Relaxed crystal structures

Cs2KBiF6 (I4/m), relaxed in r2SCAN+rVV10:
{"group": "I4/m", "cell": {"a": 6.65, "c": 9.649}, "sites": [["Bi", "2a", 0, 0, 0], ["K", "2b", 0, 0, 0.5], ["Cs", "4d", 0, 0.5, 0.25], ["F", "4e", 0, 0, 0.2345], ["F", "8h", 0.182, 0.2864, 0]]}

Cs3VF6 (I4/m), relaxed in r2SCAN+rVV10:
{"group": "I4/m", "cell": {"a": 6.496, "c": 9.685}, "sites": [["V", "2a", 0, 0, 0], ["Cs", "2b", 0, 0, 0.5], ["Cs", "4d", 0, 0.5, 0.25], ["F", "4e", 0, 0, 0.2065], ["F", "8h", 0.136, 0.2622, 0]]}

Cs3SbF6 (I4), relaxed in r2SCAN+rVV10:
{"group": "I4", "cell": {"a": 6.593, "c": 10.544}, "sites": [["Sb", "2a", 0, 0, 0], ["Cs", "2a", 0, 0, 0.4864], ["Cs", "4b", 0, 0.5, 0.2586], ["F", "2a", 0, 0, 0.1927], ["F", "2a", 0, 0, 0.7428], ["F", "8c", 0.1264, 0.2917, 0.0313]]}

Cs2NaSbF6 (Fm-3m), relaxed in r2SCAN+rVV10:
{"group": "Fm-3m", "cell": {"a": 8.999}, "sites": [["Cs", "8c", 0.25, 0.25, 0.25], ["Na", "4a", 0, 0, 0], ["Sb", "4b", 0.5, 0.5, 0.5], ["F", "24e", 0.2551, 0, 0]]}

Cs2NaSbF6 (P4/nmm), relaxed in r2SCAN+rVV10:
{"group": "P4/nmm", "origin": 2, "cell": {"a": 6.068, "c": 10.385}, "sites": [["Cs", "2a", 0.75, 0.25, 0], ["Cs", "2b", 0.75, 0.25, 0.5], ["Na", "2c", 0.25, 0.25, 0.2502], ["Sb", "2c", 0.25, 0.25, 0.7502], ["F", "2c", 0.25, 0.25, 0.0425], ["F", "2c", 0.25, 0.25, 0.5589], ["F", "8j", 0.0088, 0.0088, 0.7145]]}

Cs2KSbF6 (P4/nmm), relaxed in r2SCAN+rVV10:
{"group": "P4/nmm", "origin": 2, "cell": {"a": 6.482, "c": 10.058}, "sites": [["Cs", "2a", 0.75, 0.25, 0], ["Cs", "2b", 0.75, 0.25, 0.5], ["K", "2c", 0.25, 0.25, 0.2247], ["Sb", "2c", 0.25, 0.25, 0.7555], ["F", "2c", 0.25, 0.25, 0.4702], ["F", "2c", 0.25, 0.25, 0.9547], ["F", "8j", 0.0243, 0.0243, 0.7934]]}

Cs2MgGeF6 (Fm-3m), relaxed in r2SCAN+rVV10:
{"group": "Fm-3m", "cell": {"a": 8.626}, "sites": [["Cs", "8c", 0.25, 0.25, 0.25], ["Mg", "4a", 0, 0, 0], ["Ge", "4b", 0.5, 0.5, 0.5], ["F", "24e", 0.2355, 0, 0]]}

Cs2AgSbF6 (P4/nmm), no spin, relaxed in r2SCAN+rVV10:
{"group": "P4/nmm", "origin": 2, "cell": {"a": 6.34, "c": 9.83}, "sites": [["Cs", "2a", 0.75, 0.25, 0], ["Cs", "2b", 0.75, 0.25, 0.5], ["Ag", "2c", 0.25, 0.25, 0.2666], ["Sb", "2c", 0.25, 0.25, 0.7498], ["F", "2c", 0.25, 0.25, 0.0342], ["F", "2c", 0.25, 0.25, 0.5468], ["F", "8j", 0.0173, 0.0173, 0.715]]}

Cs2CuF6 (I4/mmm), relaxed in r2SCAN+rVV10:
{"group": "I4/mmm", "cell": {"a": 6.102, "c": 9.165}, "sites": [["Cu", "2a", 0, 0, 0], ["Cs", "4d", 0, 0.5, 0.25], ["F", "4e", 0, 0, 0.2089], ["F", "8h", 0.2063, 0.2063, 0]]}

Cs2LiSbF6 (P4/nmm), relaxed in r2SCAN+rVV10:
{"group": "P4/nmm", "origin": 2, "cell": {"a": 5.781, "c": 10.662}, "sites": [["Cs", "2a", 0.75, 0.25, 0], ["Cs", "2b", 0.75, 0.25, 0.5], ["Li", "2c", 0.25, 0.25, 0.2325], ["Sb", "2c", 0.25, 0.25, 0.7578], ["F", "2c", 0.25, 0.25, 0.0633], ["F", "2c", 0.25, 0.25, 0.5728], ["F", "8j", -0.0023, -0.0023, 0.7224]]}

Cs2LiBiF6 (Fm-3m), no spin, relaxed in r2SCAN+rVV10:
{"group": "Fm-3m", "cell": {"a": 8.821}, "sites": [["Bi", "4a", 0, 0, 0], ["Li", "4b", 0.5, 0.5, 0.5], ["Cs", "8c", 0.25, 0.25, 0.25], ["F", "24e", 0.2577, 0, 0]]}

Cs2LiVF6 (I4/mmm), relaxed in r2SCAN+rVV10:
{"group": "I4/mmm", "cell": {"a": 6.254, "c": 7.965}, "sites": [["V", "2a", 0, 0, 0], ["Li", "2b", 0, 0, 0.5], ["Cs", "4d", 0, 0.5, 0.25], ["F", "4e", 0, 0, 0.2559], ["F", "8h", 0.218, 0.218, 0]]}
